Relaxed structures from a DFT study of an O vacancy near the interface of amorphous Al2O3 on amorphous InGa3Zn2O8

They can include metastable forms and reference structures, such as a clean host or a free molecule. Learned potentials proposed many of the starting structures, and made any amorphous part.

A reaction's end (Al52Ga30HIn10O157Zn20, charge +1), relaxed in r2SCAN:
270
Lattice="11 0 0 0 11 0 0 0 25.3497" pbc="T T T"
Ga 8.322 3.836 0.247
O 7.892 9.386 0.192
O 0.222 9.952 0.246
In 2.522 3.924 0.482
Zn 7.52 0.323 0.717
Zn 3.6 0.627 0.662
O 3.834 5.867 0.674
Ga 5.898 5.993 0.876
Ga 9.578 9.094 0.929
Ga 3.217 7.799 1.088
O 8.955 5.412 1.175
In 10.955 6.182 1.196
O 1.381 7.796 1.172
O 5.882 3.083 1.251
O 9.022 2.777 1.626
O 3.263 9.911 1.634
O 3.007 2.265 1.658
Zn 10.944 2.865 1.696
O 0.366 0.952 1.789
Zn 1.349 10.066 1.909
O 8.948 10.56 2.137
O 6.206 0.215 2.189
O 0.934 4.444 2.239
O 9.836 7.78 2.307
Ga 6.023 1.979 2.615
O 5.9 5.635 2.749
Zn 8.318 6.378 2.782
O 3.976 7.779 2.788
Ga 10.207 0.392 3.203
O 7.276 7.959 3.202
Zn 8.655 3.591 3.293
Ga 2.828 1.991 3.448
Ga 3.832 9.767 3.43
In 7.287 9.986 3.504
Ga 5.632 7.331 3.567
O 0.321 9.846 3.603
Zn 4.819 4.496 3.8
O 0.953 6.696 3.824
O 2.792 0.254 3.948
O 4.636 2.47 3.868
Ga 10.714 8.06 3.924
O 7.25 2.35 3.954
Ga 1.286 4.78 4.039
O 9.968 1.887 4.298
O 8.667 5.177 4.294
Zn 2.778 7.082 4.414
O 5.393 9.614 4.386
O 1.737 2.894 4.561
O 3.124 5.151 4.567
O 8.688 10.668 4.922
O 2.915 8.893 5.035
Zn 1.572 10.338 5.109
Ga 8.283 1.487 5.263
O 5.039 7.172 5.295
Ga 5.5 2.406 5.558
O 5.909 4.23 5.558
O 10.013 7.973 5.593
O 0.507 4.683 5.768
Zn 10.663 2.912 5.889
O 6.625 1.066 6.121
Ga 4.546 8.837 6.056
In 7.808 4.957 6.222
Zn 4.785 5.698 6.444
O 8.719 2.843 6.533
In 2.407 3.813 6.508
Zn 10.745 6.323 6.559
O 4.05 2.428 6.719
In 9.106 9.533 6.693
O 0.523 10.298 6.662
O 4.508 10.444 7.015
O 7.064 9.124 7.182
O 0.938 2.435 7.433
O 1.357 7.07 7.375
O 9.207 5.701 7.477
Ga 6.295 10.772 7.472
O 3.525 5.07 7.723
O 6.297 5.937 7.669
Ga 0.848 8.739 7.736
Zn 1.484 0.549 7.789
O 4.181 8.055 7.868
O 8.819 0.214 8.102
Ga 4.436 1.938 8.441
O 10.114 8.793 8.437
In 8.052 2.209 8.53
O 6.125 1.209 8.704
Zn 2.845 6.674 8.684
Ga 3.839 9.803 8.733
In 6.174 7.8 8.77
O 3.149 0.761 8.911
O 1.983 9.593 8.857
Ga 5.539 4.814 9.05
Ga 0.394 2.737 9.215
O 7.19 3.994 9.19
Zn 8.831 5.127 9.269
O 9.683 3.224 9.543
O 5.551 9.759 9.56
O 0.249 0.875 9.708
O 4.513 3.315 9.654
O 1.625 3.961 9.824
Ga 9.585 10.946 9.806
Ga 9.512 7.908 9.919
O 4.889 6.29 9.982
O 7.787 7.317 9.965
Zn 1.907 0.07 10.384
O 10.081 6.238 10.383
Zn 6.311 0.276 10.576
O 8.217 1.032 10.573
O 2.098 6.939 10.585
Ga 3.094 3.359 10.821
O 9.812 9.481 10.974
In 0.76 5.399 11.203
O 3.046 9.8 11.247
O 2.46 1.759 11.501
In 9.174 2.622 11.686
Zn 7.869 6.323 11.735
Ga 4.466 6.368 11.782
Ga 2.215 8.302 11.857
O 3.546 4.683 12.041
O 5.321 1.045 12.053
O 0.021 3.541 12.075
O 8.22 4.477 12.141
O 6.106 6.915 12.416
Zn 3.686 0.168 12.501
O 10.296 1.054 12.799
Ga 1.068 1.561 12.767
Ga 9.878 9.131 12.838
O 3.507 7.493 12.953
O 8.53 7.856 12.954
O 0.658 8.356 12.971
O 0.688 5.667 13.297
Ga 6.197 1.881 13.4
O 1.975 0.046 13.452
Ga 6.772 8.258 13.536
O 8.043 2.124 13.618
O 5.999 3.693 13.661
Zn 4.113 4.129 13.768
Al 7.841 4.108 13.827
O 6.59 10.053 13.765
Al 0.18 4.083 13.857
O 1.392 2.79 14.034
Al 0.74 7.097 14.265
O 9.73 10.036 14.435
Ga 9.461 0.953 14.572
O 9.551 4.045 14.589
O 7.515 5.622 14.791
Al 3.772 7.526 14.793
O 4.222 5.724 14.993
O 5.536 1.378 15.111
O 5.789 7.635 15.082
O 3.414 9.327 15.069
Al 2.039 10.488 15.102
O 2.126 6.85 15.27
O 10.37 7.303 15.321
Al 6.502 10.861 15.301
O 3.327 3.45 15.511
Al 5.893 5.808 15.613
Al 8.812 6.507 15.708
Al 1.526 2.525 15.807
O 0.858 4.319 15.843
Al 2.56 5.162 15.844
O 8.092 0.389 15.907
O 10.576 1.922 15.875
Al 9.987 9.013 15.944
O 2.342 0.959 16.023
O 0.727 9.669 16.017
O 8.301 8.225 16.074
Al 4.833 2.716 16.16
Al 9.866 3.587 16.371
O 5.86 4.146 16.472
O 5.785 9.83 16.513
Al 6.63 8.232 16.722
Al 4.116 9.382 16.713
O 8.165 2.9 16.948
O 9.056 5.21 16.932
O 4.123 7.672 17.013
O 6.734 6.392 17.177
Al 7.38 4.451 17.353
Al 8.056 1.239 17.464
O 2.66 5.323 17.594
O 4.394 1.968 17.657
Al 1.223 9.644 17.746
O 2.981 10.213 17.652
O 1.643 2.591 17.75
Al 2.772 1.042 17.897
Al 2.952 6.995 18.138
O 10.271 9.14 18.082
O 10.421 3.493 18.184
O 1.49 7.98 18.227
O 6.626 0.664 18.333
Al 1.302 4.352 18.348
O 6.942 8.572 18.448
O 9.45 0.835 18.479
Al 0.019 1.822 18.515
O 1.002 0.235 18.557
O 0.229 5.746 18.615
Al 9.561 5.077 18.944
Al 7.344 6.866 18.915
Al 10.846 7.46 18.941
O 7.591 4.804 19.082
O 9.091 6.887 19.074
Al 5.213 1.604 19.212
Al 6.472 10.108 19.339
Al 9.531 10.259 19.331
O 3.478 0.971 19.669
O 4.843 9.384 19.678
O 3.562 6.812 19.768
O 6.003 2.967 20.149
O 2.011 4.25 20.072
O 6.073 6.493 20.108
O 0.58 1.918 20.228
O 8.03 10.075 20.229
Al 1.1 0.171 20.451
Al 6.247 4.745 20.519
O 5.789 0.512 20.63
Al 4.991 7.86 20.643
O 2.224 9.762 20.602
O 9.864 4.709 20.672
O 0.267 7.526 20.667
O 10.542 10.353 20.738
Al 3.899 10.523 20.679
Al 3.033 5.524 20.831
Al 1.414 3.033 21.244
Al 6.618 1.875 21.499
O 4.467 4.691 21.483
Al 0.13 5.836 21.506
Al 1.804 8.168 21.524
O 6.274 8.6 21.736
O 1.871 6.264 21.921
O 3.671 8.151 21.9
Al 7.665 9.585 21.897
O 8.307 2.371 21.969
O 7.26 4.906 22.035
Al 8.955 4.231 22.154
O 1.107 0.425 22.257
O 2.794 2.445 22.258
O 0.51 3.972 22.392
Al 10.7 10.215 22.548
O 4.019 10.906 22.517
Al 4.203 3.418 22.699
O 9.182 9.089 22.682
O 9.892 6.032 22.762
O 7.182 0.106 22.875
O 5.695 2.498 22.89
Al 2.578 0.819 23.047
O 0.866 8.855 23.01
Al 8.511 1.383 23.452
Al 6.639 5.763 23.455
Al 9.352 7.498 23.484
Al 4.284 8.015 23.506
Al 5.481 10.813 23.568
O 5.07 6.47 23.703
O 10.028 0.518 23.83
O 9.32 3.777 23.949
O 7.676 7.13 23.931
Al 0.089 3.984 24.066
O 5.457 9.158 24.283
O 4.068 3.535 24.463
O 2.914 8.201 24.626
O 2.135 0.56 24.705
Al 5.742 2.659 24.849
Al 1.053 8.468 24.761
O 5.166 0.889 24.921
O 7.599 1.923 24.879
O 6.696 4.61 24.856
O 1.011 5.178 24.982
H 3.943 5.9 25.038
O 10.312 7.722 24.963
Al 6.742 8.168 25.04
O 0.546 2.615 25.101
Al 0.403 0.789 25.173

A reaction's end (Al52Ga30HIn10O157Zn20, charge +1), relaxed in r2SCAN:
270
Lattice="11 0 0 0 11 0 0 0 25.3497" pbc="T T T"
Ga 8.311 3.654 0.212
O 0.165 9.937 0.151
In 2.584 3.977 0.401
Zn 7.434 0.17 0.606
Zn 3.608 0.728 0.685
H 5.129 6.215 0.661
Ga 9.482 9.004 0.785
O 5.771 3.215 1.228
Ga 6.1 5.119 1.234
Ga 3.153 7.264 1.223
O 1.421 8.024 1.318
O 7.979 5.177 1.389
In 0.323 6.235 1.491
O 9.134 2.758 1.574
O 0.334 0.898 1.735
O 2.892 2.341 1.674
Zn 0.071 2.821 1.671
O 2.723 5.549 1.733
O 3.228 10.206 1.754
Zn 1.333 10.011 1.878
O 8.874 10.439 2.03
O 6.214 0.367 2.147
O 9.777 7.672 2.253
Ga 6.035 2.105 2.642
O 0.124 4.466 2.627
O 3.943 7.88 2.781
Zn 8.271 6.465 2.896
O 7.108 8.007 3.007
Ga 10.113 0.365 3.092
O 5.793 5.54 3.063
Zn 8.771 3.786 3.162
In 7.169 10.011 3.444
Ga 2.762 2.021 3.461
Ga 5.54 7.309 3.546
Ga 3.765 9.891 3.461
O 0.23 9.851 3.575
O 0.878 6.75 3.798
O 4.597 2.526 3.863
O 7.32 2.55 3.851
Ga 10.605 8.1 3.907
Zn 4.505 4.545 3.952
Ga 1.126 4.82 4.147
O 2.763 0.367 4.157
O 9.982 1.807 4.278
O 8.68 5.277 4.361
Zn 2.707 7.157 4.369
O 5.323 9.744 4.42
O 1.708 2.997 4.561
O 2.952 5.266 4.82
O 8.56 10.699 4.854
O 2.828 8.944 5.032
Ga 8.239 1.57 5.139
Zn 1.445 10.375 5.087
O 5.008 7.268 5.303
Ga 5.357 2.457 5.603
O 9.932 8.014 5.586
O 5.802 4.24 5.688
Zn 10.644 2.863 5.857
O 0.413 4.689 5.891
O 6.559 1.144 6.005
Ga 4.451 8.9 6.043
In 7.738 4.967 6.211
O 8.684 2.864 6.479
Zn 4.731 5.812 6.46
In 2.335 3.896 6.605
Zn 10.636 6.357 6.59
In 9.079 9.627 6.653
O 0.436 10.315 6.67
O 3.924 2.435 6.766
O 4.448 10.489 7.033
O 7.046 9.209 7.203
Ga 6.246 10.845 7.323
O 0.901 2.42 7.443
O 1.26 7.084 7.426
O 9.092 5.772 7.496
O 6.253 6.028 7.674
Ga 0.779 8.769 7.747
Zn 1.493 0.555 7.766
O 3.555 5.107 7.81
O 4.118 8.102 7.866
O 8.84 0.29 8.055
Ga 4.405 1.945 8.471
In 8.013 2.234 8.467
O 10.043 8.879 8.467
O 6.099 1.194 8.646
Zn 2.81 6.739 8.688
In 6.139 7.859 8.77
O 1.933 9.648 8.829
Ga 3.806 9.835 8.759
O 3.123 0.777 8.966
Ga 5.436 4.856 8.983
O 7.101 4.005 9.113
Ga 0.335 2.736 9.211
Zn 8.738 5.133 9.252
O 9.62 3.24 9.521
O 4.496 3.318 9.682
O 5.459 9.73 9.656
O 0.197 0.902 9.757
O 1.59 3.966 9.796
Ga 9.564 10.921 9.755
Ga 9.456 7.929 9.918
O 4.858 6.328 9.989
O 7.727 7.38 10.009
Zn 1.837 0.085 10.392
O 9.995 6.244 10.389
Zn 6.301 0.25 10.539
O 8.187 0.997 10.55
O 2.017 6.979 10.56
Ga 3.06 3.383 10.815
O 9.804 9.487 10.991
In 0.714 5.426 11.135
O 2.975 9.821 11.252
O 2.448 1.794 11.538
In 9.127 2.577 11.645
Zn 7.886 6.311 11.729
Ga 4.496 6.363 11.782
Ga 2.195 8.301 11.854
O 5.327 1.039 12.038
O 10.987 3.526 11.975
O 3.525 4.702 12.041
O 8.242 4.461 12.161
Zn 3.675 0.193 12.456
O 6.126 6.869 12.46
O 10.301 1.09 12.832
Ga 1.077 1.583 12.804
Ga 9.882 9.119 12.841
O 3.513 7.49 12.926
O 8.552 7.828 12.98
O 0.666 8.348 12.998
O 0.632 5.654 13.266
Ga 6.198 1.871 13.385
O 1.983 0.079 13.467
Ga 6.795 8.244 13.539
O 8.043 2.124 13.624
O 6.003 3.683 13.669
Al 0.072 4.062 13.683
Zn 4.125 4.134 13.748
Al 7.84 4.091 13.839
O 6.628 10.042 13.764
O 1.304 2.865 14.076
Al 0.74 7.064 14.261
O 9.76 10.026 14.442
Ga 9.479 0.944 14.583
O 9.575 4.04 14.615
Al 3.78 7.5 14.75
O 7.536 5.602 14.818
O 4.251 5.716 14.993
O 5.557 1.369 15.104
O 5.807 7.632 15.088
O 3.41 9.296 15.05
Al 2.048 10.477 15.093
O 2.143 6.797 15.245
O 10.394 7.279 15.344
Al 6.534 10.861 15.293
O 3.344 3.431 15.488
Al 5.914 5.812 15.628
Al 8.832 6.495 15.726
Al 1.513 2.509 15.838
O 8.121 0.387 15.907
O 10.589 1.902 15.905
Al 2.612 5.134 15.866
Al 10.015 8.995 15.945
O 2.358 0.943 16.021
O 0.757 9.649 16.024
Al 4.859 2.712 16.145
O 0.923 4.286 16.132
O 8.326 8.216 16.083
Al 9.902 3.574 16.398
O 5.877 4.147 16.484
O 5.807 9.831 16.499
Al 6.651 8.236 16.726
Al 4.142 9.371 16.668
O 8.184 2.894 16.974
O 9.074 5.199 16.956
O 4.172 7.679 17.042
O 6.75 6.403 17.199
Al 7.394 4.446 17.37
Al 8.104 1.225 17.469
O 4.434 1.959 17.646
O 2.762 5.315 17.613
Al 1.269 9.621 17.744
O 3.04 10.193 17.657
O 1.675 2.519 17.792
Al 2.82 1.022 17.895
Al 2.989 6.986 18.127
O 10.316 9.112 18.093
O 10.435 3.463 18.211
Al 1.288 4.343 18.194
O 1.539 7.968 18.24
O 6.673 0.643 18.327
O 6.979 8.595 18.447
O 9.491 0.805 18.492
Al 0.06 1.797 18.543
O 1.039 0.182 18.583
O 0.256 5.752 18.56
Al 9.604 5.082 18.926
Al 7.382 6.893 18.935
Al 10.89 7.448 18.954
O 7.59 4.842 19.095
O 9.127 6.89 19.095
Al 5.269 1.605 19.199
Al 9.607 10.234 19.345
Al 6.548 10.117 19.37
O 3.543 0.932 19.654
O 3.575 6.797 19.779
O 5.009 9.316 19.915
O 1.989 4.236 20.03
O 6.045 2.97 20.14
O 6.15 6.567 20.207
O 0.603 1.858 20.251
O 8.101 10.039 20.257
Al 1.163 0.113 20.456
Al 6.308 4.753 20.528
O 5.861 0.508 20.604
O 9.933 4.696 20.637
O 2.316 9.701 20.616
O 0.337 7.478 20.683
Al 4.89 7.735 20.664
Al 3.961 10.53 20.703
Al 3.034 5.46 20.788
O 10.605 10.297 20.77
Al 1.426 3.014 21.215
Al 6.693 1.85 21.492
O 4.515 4.731 21.462
Al 0.212 5.768 21.491
Al 1.864 8.12 21.564
O 8.368 2.42 21.902
O 1.938 6.211 21.928
O 7.337 4.926 22.008
O 3.749 8.069 22.012
Al 7.929 9.746 21.982
Al 9.015 4.223 22.102
O 1.196 0.384 22.245
O 2.822 2.456 22.22
O 6.663 8.659 22.301
O 0.552 3.937 22.401
O 4.056 10.965 22.477
Al 4.229 3.425 22.635
Al 10.831 10.202 22.608
O 7.262 0.255 22.837
O 5.691 2.47 22.82
O 9.998 5.926 22.773
O 9.375 9.06 22.764
Al 2.625 0.847 23.054
O 1.019 8.826 23.063
Al 8.631 1.554 23.464
Al 6.794 5.694 23.515
Al 9.522 7.407 23.518
Al 5.489 10.905 23.547
Al 4.224 8.005 23.68
O 10.095 0.584 23.776
O 5.493 6.82 23.791
O 9.34 3.617 23.913
Al 0.092 3.962 24.076
O 7.931 6.929 24.065
Al 6.77 8.306 24.091
O 5.268 9.32 24.334
O 4.098 3.631 24.385
O 6.72 4.338 24.625
O 2.167 0.531 24.692
Al 5.767 2.705 24.735
O 2.886 7.797 24.77
Al 1.101 8.445 24.839
O 5.142 1 24.89
O 7.593 1.885 24.895
O 10.434 7.617 25.015
O 0.625 2.595 25.076
O 0.861 5.146 25.106
Al 0.427 0.766 25.161
O 7.836 9.329 25.234

A reaction's end (Al52Ga30HIn10O157Zn20, charge +1), relaxed in r2SCAN:
270
Lattice="11 0 0 0 11 0 0 0 25.3497" pbc="T T T"
In 2.469 3.884 0.238
O 0.188 9.992 0.182
Zn 7.226 0.168 0.462
Zn 3.607 0.738 0.675
Ga 7.806 3.819 0.718
Ga 9.408 9.131 0.792
Ga 6.626 6.594 1.129
O 6.07 3.109 1.216
Ga 3.005 7.415 1.244
O 3.326 5.568 1.299
In 10.753 6.245 1.305
O 1.237 7.88 1.319
O 8.335 5.564 1.396
Zn 10.915 2.989 1.512
O 2.971 2.398 1.637
H 4.241 5.444 1.625
O 0.283 1.061 1.659
O 9.001 2.895 1.726
O 3.168 10.192 1.721
Zn 1.288 10.019 1.841
O 8.85 10.517 2.032
O 6.154 0.273 2.159
O 9.699 7.809 2.361
O 0.292 4.58 2.513
Ga 6.049 2.022 2.638
O 5.683 5.782 2.778
O 3.795 7.926 2.828
Ga 10.124 0.471 3.008
O 7.132 7.976 3.158
Zn 8.358 6.482 3.275
Ga 2.783 2.09 3.418
In 7.206 10.02 3.45
Zn 8.822 3.608 3.48
Ga 3.716 9.902 3.453
Ga 5.438 7.464 3.603
O 0.253 9.968 3.551
O 4.622 2.566 3.829
Zn 4.739 4.589 3.873
O 0.909 6.802 3.943
Ga 10.697 8.189 3.907
O 7.233 2.417 3.992
O 2.801 0.426 4.119
Ga 1.161 4.87 4.109
O 9.922 1.853 4.268
O 5.306 9.639 4.371
O 1.669 2.989 4.526
O 8.687 5.154 4.551
Zn 2.691 7.176 4.588
O 3.034 5.213 4.702
O 8.553 10.658 4.918
O 2.791 9.034 5.101
Zn 1.453 10.508 5.088
Ga 8.25 1.479 5.259
O 4.853 7.28 5.332
Ga 5.458 2.462 5.545
O 9.915 8.011 5.546
O 5.863 4.279 5.612
Zn 10.676 2.889 5.871
O 0.466 4.7 5.87
O 6.582 1.137 6.147
Ga 4.411 8.944 6.099
Zn 4.737 5.767 6.421
O 8.752 2.805 6.536
In 2.39 3.864 6.523
In 7.739 4.916 6.452
Zn 10.669 6.373 6.529
O 0.418 10.345 6.649
O 4.018 2.466 6.733
In 9.057 9.557 6.684
O 4.464 10.518 7.082
O 7.024 9.168 7.228
O 1.334 7.119 7.32
O 0.933 2.431 7.443
Ga 6.263 10.813 7.445
O 9.188 5.803 7.565
O 6.224 6.082 7.645
Ga 0.812 8.785 7.691
Zn 1.477 0.553 7.792
O 3.564 5.095 7.79
O 4.104 8.135 7.922
O 8.808 0.217 8.109
Ga 4.431 1.951 8.447
O 10.088 8.808 8.433
In 8.028 2.181 8.505
O 6.105 1.191 8.736
Zn 2.806 6.741 8.657
O 7.123 4.034 8.831
In 6.132 7.858 8.812
O 1.914 9.695 8.809
Ga 3.796 9.856 8.819
Ga 5.41 4.863 8.936
O 3.131 0.814 8.978
Ga 0.348 2.757 9.207
Zn 8.809 5.119 9.303
O 9.622 3.238 9.54
O 4.529 3.324 9.677
O 5.487 9.745 9.667
O 0.194 0.921 9.758
O 1.61 3.967 9.805
Ga 9.57 10.926 9.801
Ga 9.488 7.905 9.898
O 4.888 6.311 9.994
O 7.759 7.346 9.99
Zn 1.845 0.125 10.405
O 10.024 6.245 10.455
O 2.036 6.988 10.535
Zn 6.303 0.257 10.595
O 8.2 1.011 10.583
Ga 3.087 3.37 10.809
O 9.816 9.472 10.979
In 0.764 5.426 11.157
O 2.995 9.824 11.214
O 2.459 1.794 11.549
In 9.157 2.575 11.679
Zn 7.91 6.322 11.738
Ga 4.512 6.354 11.788
Ga 2.214 8.305 11.84
O 0.004 3.533 11.991
O 3.527 4.7 12.036
O 5.316 1.043 12.066
O 8.217 4.447 12.13
O 6.141 6.882 12.444
Zn 3.678 0.173 12.477
O 10.312 1.082 12.837
Ga 1.087 1.582 12.818
Ga 9.895 9.114 12.839
O 3.524 7.495 12.918
O 8.559 7.833 12.977
O 0.679 8.348 12.978
O 0.664 5.656 13.273
Ga 6.198 1.877 13.404
O 1.979 0.058 13.46
Ga 6.803 8.245 13.542
O 8.046 2.127 13.627
O 5.997 3.688 13.658
Al 0.095 4.072 13.703
Zn 4.111 4.126 13.753
Al 7.839 4.092 13.826
O 6.627 10.043 13.759
O 1.322 2.865 14.078
Al 0.75 7.076 14.257
O 9.769 10.021 14.439
Ga 9.483 0.939 14.594
O 9.578 4.051 14.596
O 7.533 5.6 14.8
Al 3.788 7.506 14.759
O 4.249 5.715 14.982
O 3.418 9.309 15.036
O 5.556 1.365 15.112
O 5.81 7.622 15.076
Al 2.04 10.47 15.1
O 2.147 6.815 15.239
O 10.393 7.278 15.326
Al 6.534 10.855 15.295
O 3.338 3.439 15.497
Al 5.912 5.795 15.618
Al 8.834 6.487 15.711
Al 1.513 2.52 15.844
O 8.124 0.376 15.901
O 10.59 1.912 15.894
Al 2.609 5.157 15.871
Al 10.01 8.986 15.949
O 2.341 0.945 16.012
O 0.754 9.631 16.029
O 0.916 4.301 16.119
O 8.319 8.204 16.068
Al 4.846 2.705 16.152
Al 9.901 3.582 16.394
O 5.875 4.131 16.473
O 5.805 9.819 16.494
Al 6.641 8.214 16.713
Al 4.136 9.375 16.662
O 8.187 2.886 16.932
O 9.077 5.197 16.939
O 4.167 7.679 17.007
O 6.748 6.376 17.188
Al 7.402 4.432 17.351
Al 8.092 1.227 17.46
O 4.399 1.946 17.639
O 2.762 5.349 17.61
O 3.019 10.185 17.642
O 1.655 2.53 17.782
Al 1.254 9.604 17.759
Al 2.782 1.012 17.892
O 10.305 9.1 18.095
O 10.408 3.462 18.223
Al 1.317 4.36 18.208
Al 3.038 7.011 18.176
O 6.652 0.641 18.293
O 1.542 7.955 18.271
O 6.973 8.568 18.425
O 9.474 0.804 18.484
Al 0.043 1.802 18.545
O 1.021 0.19 18.566
O 0.25 5.732 18.601
Al 7.372 6.869 18.927
Al 9.597 5.066 18.951
Al 10.884 7.433 18.978
O 7.607 4.774 19.081
O 9.115 6.865 19.095
Al 5.226 1.593 19.187
Al 6.498 10.097 19.308
Al 9.564 10.229 19.336
O 3.474 0.918 19.641
O 3.671 6.818 19.795
O 4.98 9.271 19.871
O 2.067 4.249 19.98
O 6.014 2.903 20.148
O 6.174 6.509 20.196
O 8.043 10.029 20.225
O 0.604 1.885 20.25
Al 1.147 0.122 20.444
O 5.756 0.445 20.531
Al 6.261 4.688 20.486
O 2.276 9.694 20.598
O 9.908 4.713 20.71
O 0.287 7.469 20.713
O 10.575 10.316 20.742
Al 3.94 10.498 20.669
Al 3.09 5.493 20.767
Al 5.064 7.783 20.83
Al 1.507 3.036 21.164
Al 6.636 1.656 21.534
O 4.528 4.702 21.463
Al 0.275 5.755 21.533
Al 1.852 8.135 21.557
O 8.327 2.197 21.81
Al 8.859 3.941 21.897
O 7.306 4.81 21.942
O 2 6.281 21.88
Al 7.773 9.673 21.929
O 3.734 8.12 22.031
O 6.526 8.485 22.14
O 1.161 0.367 22.237
O 2.865 2.412 22.155
O 0.791 4.059 22.353
O 3.998 10.934 22.465
Al 4.25 3.383 22.622
Al 10.755 10.226 22.574
O 7.015 0.099 22.741
O 9.271 9.085 22.705
O 5.696 2.423 22.822
Al 2.595 0.853 23.014
O 10.332 5.978 23.014
O 0.902 8.815 23.064
Al 6.785 5.613 23.444
Al 9.539 7.452 23.446
Al 8.827 1.811 23.543
Al 5.403 10.838 23.54
O 9.41 3.546 23.573
Al 4.164 7.936 23.692
O 10.112 0.601 23.787
O 5.428 6.71 23.753
O 7.927 6.903 23.837
Al 0.001 4.284 23.9
Al 6.708 8.204 24.095
O 5.241 9.239 24.293
O 4.112 3.545 24.376
O 6.798 4.31 24.581
O 2.164 0.674 24.68
Al 5.838 2.671 24.709
O 2.812 7.926 24.794
Al 1.011 8.453 24.841
O 5.197 0.927 24.925
O 7.644 1.846 24.851
O 0.551 2.76 24.976
O 10.267 7.731 25.046
Al 0.424 0.87 25.118
O 0.86 5.251 25.149
O 7.777 9.325 25.204
